Relaxed structures: C2/m NbAs2(20-1) on P4/nmm SmSF(001)

5 cells of NbAs2(20-1) on 8 of SmSF(001), with [132] along [120]; the film is strained by +1.6% and +0.8% in the plane and −0.4% along its normal. The learned potential PET-MAD placed the film on the substrate, for up to three pairs of terminations. DFT then relaxed up to 6 Å on each side of the interface, with the rest of the substrate held and the rest of the film rigid, and the same atoms of each slab alone.

The interface (60 As, 48 F, 30 Nb, 48 S and 48 Sm atoms), relaxed in r2SCAN+rVV10:
234
Lattice="3.8662 7.7325 0 -11.5987 7.7325 0 0 0 46.08" pbc="T T F"
S -5.793 3.867 6.929
S -1.927 3.867 6.929
S -9.66 7.734 6.929
S -5.793 7.734 6.929
S -1.927 7.734 6.929
S 1.939 7.734 6.929
S -9.66 11.6 6.929
S -5.793 11.6 6.929
Sm 0.008 1.929 7.859
Sm -7.725 5.796 7.859
Sm -3.858 5.796 7.859
Sm 0.008 5.796 7.859
Sm -7.725 9.662 7.859
Sm -3.858 9.662 7.859
Sm 0.008 9.662 7.859
Sm -7.725 13.528 7.859
F -1.929 1.933 9.364
F -3.859 3.866 9.364
F 0.008 3.866 9.364
F -5.796 5.8 9.364
F -1.929 5.8 9.364
F 1.937 5.8 9.364
F -11.591 7.732 9.364
F -7.725 7.732 9.364
F -3.859 7.732 9.364
F 0.008 7.732 9.364
F -9.662 9.666 9.364
F -5.796 9.666 9.364
F -1.929 9.666 9.364
F -7.725 11.598 9.364
F -3.859 11.598 9.364
F -5.796 13.532 9.364
Sm -1.935 3.866 10.887
Sm 1.931 3.866 10.887
Sm -9.668 7.733 10.887
Sm -5.801 7.733 10.887
Sm -1.935 7.733 10.887
Sm 1.931 7.733 10.887
Sm -5.801 11.599 10.887
Sm -1.935 11.599 10.887
S 0 1.933 11.691
S -7.732 5.799 11.691
S -3.866 5.799 11.691
S 0 5.799 11.691
S -7.732 9.666 11.691
S -3.866 9.666 11.691
S 0 9.666 11.691
S -7.732 13.532 11.691
S -5.799 3.866 13.71
S -1.933 3.866 13.71
S 1.933 3.866 13.71
S -9.666 7.732 13.71
S -5.799 7.732 13.71
S -1.933 7.732 13.71
S 1.933 7.732 13.71
S -5.799 11.599 13.71
Sm 0 1.933 14.568
Sm -7.732 5.799 14.568
Sm -3.866 5.799 14.568
Sm 0 5.799 14.568
Sm -7.732 9.666 14.568
Sm -3.866 9.666 14.568
Sm 0 9.666 14.568
Sm -7.732 13.532 14.568
F 0 0 16.128
F -1.933 1.933 16.128
F -3.866 3.866 16.128
F 0 3.866 16.128
F -5.799 5.799 16.128
F -1.933 5.799 16.128
F 1.933 5.799 16.128
F -7.732 7.732 16.128
F -3.866 7.733 16.128
F 0 7.732 16.128
F -9.666 9.666 16.128
F -5.799 9.666 16.128
F -1.933 9.666 16.128
F -7.732 11.599 16.128
F -3.866 11.599 16.128
F -5.799 13.532 16.128
Sm -5.799 3.866 17.687
Sm -1.933 3.866 17.687
Sm 1.933 3.866 17.687
Sm -9.666 7.732 17.687
Sm -5.799 7.732 17.687
Sm -1.933 7.732 17.687
Sm 1.933 7.732 17.687
Sm -5.799 11.599 17.687
S 0 1.933 18.545
S -7.732 5.799 18.545
S -3.866 5.799 18.545
S 0 5.799 18.545
S -7.732 9.666 18.545
S -3.866 9.666 18.545
S 0 9.666 18.545
S -7.732 13.532 18.545
S -5.799 3.866 20.564
S -1.933 3.866 20.564
S 1.933 3.866 20.564
S -9.666 7.732 20.564
S -5.799 7.732 20.564
S -1.933 7.732 20.564
S 1.933 7.732 20.564
S -5.799 11.599 20.564
Sm -0.01 1.931 21.374
Sm -7.731 5.807 21.373
Sm -0.04 9.639 21.45
Sm -7.69 9.666 21.394
Sm -7.762 13.526 21.387
Sm -3.826 5.822 21.467
Sm -0.017 5.806 21.462
Sm -3.847 9.661 21.464
F -3.861 3.828 22.925
F -1.871 5.669 22.916
F -7.691 7.724 22.92
F 3.81 7.742 22.938
F -9.602 9.689 22.91
F -1.962 9.785 22.939
F -5.87 13.514 22.913
F 0.033 3.754 22.98
F 1.918 5.784 23.043
F -5.849 5.857 23.011
F -3.932 7.786 23.027
F -5.762 9.68 23.039
F -7.72 11.599 23.043
F -3.909 11.694 22.981
F -1.924 1.88 23.066
F 0.048 7.706 23.067
Sm -9.672 7.739 24.264
Sm -1.901 3.802 24.448
Sm -5.83 3.959 24.416
Sm -9.625 11.55 24.538
Sm -5.666 7.729 24.612
Sm 1.828 7.697 24.607
Sm -5.815 11.632 24.569
S -3.785 5.664 25.238
Sm -1.985 7.7 25.42
S -7.646 9.532 25.381
S -0.084 9.811 25.415
S -7.769 13.669 25.439
S 0.279 1.783 25.495
S -0.062 5.456 25.493
S -8.029 5.959 25.461
S -3.762 10.002 25.512
As -6.211 5.289 27.531
As -9.419 11.667 27.528
As 0.735 7.202 27.58
As -4.369 8.159 27.608
As -5.959 11.416 27.638
As -7.954 8.61 27.667
As -0.926 9.918 27.711
As -1.429 2.298 27.756
As -7.457 14.457 27.766
As -2.827 5.352 27.854
Nb -8.739 6.022 28.209
Nb -10.516 9.302 28.205
Nb -0.299 4.685 28.31
Nb -3.486 10.659 28.256
Nb -1.846 7.631 28.522
Nb 2.248 5.857 29.403
Nb -6.266 7.327 29.393
Nb -7.865 10.52 29.42
Nb -4.755 4.274 29.45
Nb 0.694 8.973 29.552
As -0.643 0.608 29.982
As -2.157 3.668 29.965
As -5.309 9.792 29.984
As -6.759 12.889 29.961
As -3.791 6.699 30.054
As -8.893 8.031 30.101
As 1.194 3.438 30.215
As -7.303 4.909 30.198
As -0.25 6.519 30.291
As -1.915 9.613 30.25
As 1.985 5.711 32.142
As -6.545 7.245 32.121
As -8.092 10.349 32.135
As -5 4.172 32.154
As 0.431 8.809 32.184
As -0.009 0.849 32.36
As -1.555 3.942 32.36
As -3.102 7.035 32.36
As -4.648 10.128 32.36
As -6.195 13.221 32.36
Nb 0.975 3.277 32.955
Nb -0.572 6.37 32.955
Nb -9.077 7.917 32.955
Nb -2.118 9.463 32.955
Nb -3.664 12.556 32.955
Nb -3.433 3.013 34.046
Nb -4.979 6.106 34.046
Nb 1.98 7.653 34.046
Nb -6.526 9.199 34.046
Nb -8.072 12.292 34.046
As -0.9 2.343 34.638
As -2.446 5.436 34.638
As -3.993 8.529 34.638
As -5.539 11.622 34.638
As -7.086 14.715 34.638
As 0.976 5.218 34.862
As -7.53 6.764 34.862
As -0.571 8.311 34.862
As -9.076 9.857 34.862
As -2.117 11.404 34.862
As -3.648 2.903 36.747
As -5.194 5.996 36.747
As 1.765 7.543 36.747
As -6.741 9.089 36.747
As -8.287 12.182 36.747
As -0.249 2.668 36.996
As -1.796 5.761 36.996
As -10.302 7.307 36.996
As -3.342 8.854 36.996
As -4.889 11.947 36.996
Nb 0.742 5.095 37.57
Nb -7.764 6.642 37.57
Nb -0.805 8.188 37.57
Nb -9.311 9.735 37.57
Nb -2.351 11.281 37.57
Nb -2.11 1.736 38.64
Nb -3.656 4.829 38.64
Nb -5.203 7.922 38.64
Nb -6.749 11.015 38.64
Nb -8.296 14.108 38.64
As 0.372 1.041 39.219
As -1.175 4.134 39.219
As -2.721 7.227 39.219
As -4.268 10.32 39.219
As -5.814 13.413 39.219
As -6.118 5.527 39.424
As 0.842 7.073 39.424
As -7.664 8.62 39.424
As -0.705 10.166 39.424
As -9.211 11.713 39.424

The strained slab of C2/m NbAs2(20-1) alone (60 As and 30 Nb atoms), relaxed in r2SCAN+rVV10:
90
Lattice="3.8662 7.7325 0 -11.5987 7.7325 0 0 0 25.6" pbc="T T F"
As -6.263 5.478 6.837
As 0.696 7.025 6.837
As -7.81 8.571 6.837
As -0.85 10.118 6.837
As -9.356 11.664 6.837
As -1.161 2.199 7.038
As -2.708 5.292 7.036
As -4.254 8.385 7.036
As -5.801 11.478 7.037
As -7.347 14.571 7.036
Nb -0.233 4.628 7.658
Nb -8.739 6.175 7.658
Nb -1.78 7.721 7.658
Nb -10.285 9.268 7.658
Nb -3.326 10.814 7.658
Nb -4.664 4.341 8.721
Nb 2.295 5.888 8.721
Nb -6.21 7.434 8.721
Nb 0.749 8.981 8.721
Nb -7.757 10.527 8.721
As -0.58 0.61 9.254
As -2.127 3.704 9.254
As -3.673 6.796 9.254
As -5.22 9.889 9.254
As -6.766 12.982 9.254
As 1.32 3.464 9.535
As -7.186 5.011 9.535
As -0.226 6.557 9.535
As -8.732 8.104 9.535
As -1.773 9.65 9.535
As -4.915 4.221 11.436
As 2.045 5.768 11.436
As -6.461 7.314 11.436
As 0.498 8.861 11.436
As -8.008 10.407 11.436
As 0.069 0.908 11.66
As -1.477 4.001 11.66
As -3.024 7.094 11.66
As -4.57 10.187 11.66
As -6.117 13.28 11.66
Nb 1.053 3.336 12.256
Nb -0.493 6.429 12.256
Nb -8.999 7.976 12.256
Nb -2.04 9.522 12.256
Nb -3.586 12.615 12.256
Nb -3.355 3.072 13.347
Nb -4.901 6.165 13.347
Nb 2.058 7.712 13.347
Nb -6.448 9.258 13.347
Nb -7.994 12.351 13.347
As -0.821 2.401 13.938
As -2.368 5.495 13.938
As -3.914 8.588 13.938
As -5.461 11.681 13.938
As -7.008 14.774 13.938
As 1.054 5.277 14.163
As -7.452 6.823 14.163
As -0.492 8.37 14.163
As -8.998 9.916 14.163
As -2.039 11.463 14.163
As -3.569 2.962 16.048
As -5.116 6.055 16.048
As 1.843 7.601 16.048
As -6.662 9.148 16.048
As -8.209 12.241 16.048
As -0.171 2.727 16.297
As -1.718 5.819 16.297
As -10.223 7.366 16.297
As -3.264 8.912 16.297
As -4.811 12.005 16.297
Nb 0.82 5.154 16.871
Nb -7.686 6.701 16.871
Nb -0.727 8.247 16.871
Nb -9.232 9.794 16.871
Nb -2.273 11.34 16.871
Nb -2.032 1.795 17.941
Nb -3.578 4.888 17.941
Nb -5.125 7.981 17.941
Nb -6.671 11.074 17.941
Nb -8.218 14.167 17.941
As 0.45 1.1 18.519
As -1.096 4.193 18.519
As -2.643 7.286 18.519
As -4.189 10.379 18.519
As -5.736 13.472 18.519
As -6.039 5.586 18.725
As 0.92 7.132 18.725
As -7.586 8.679 18.725
As -0.627 10.225 18.725
As -9.132 11.772 18.725
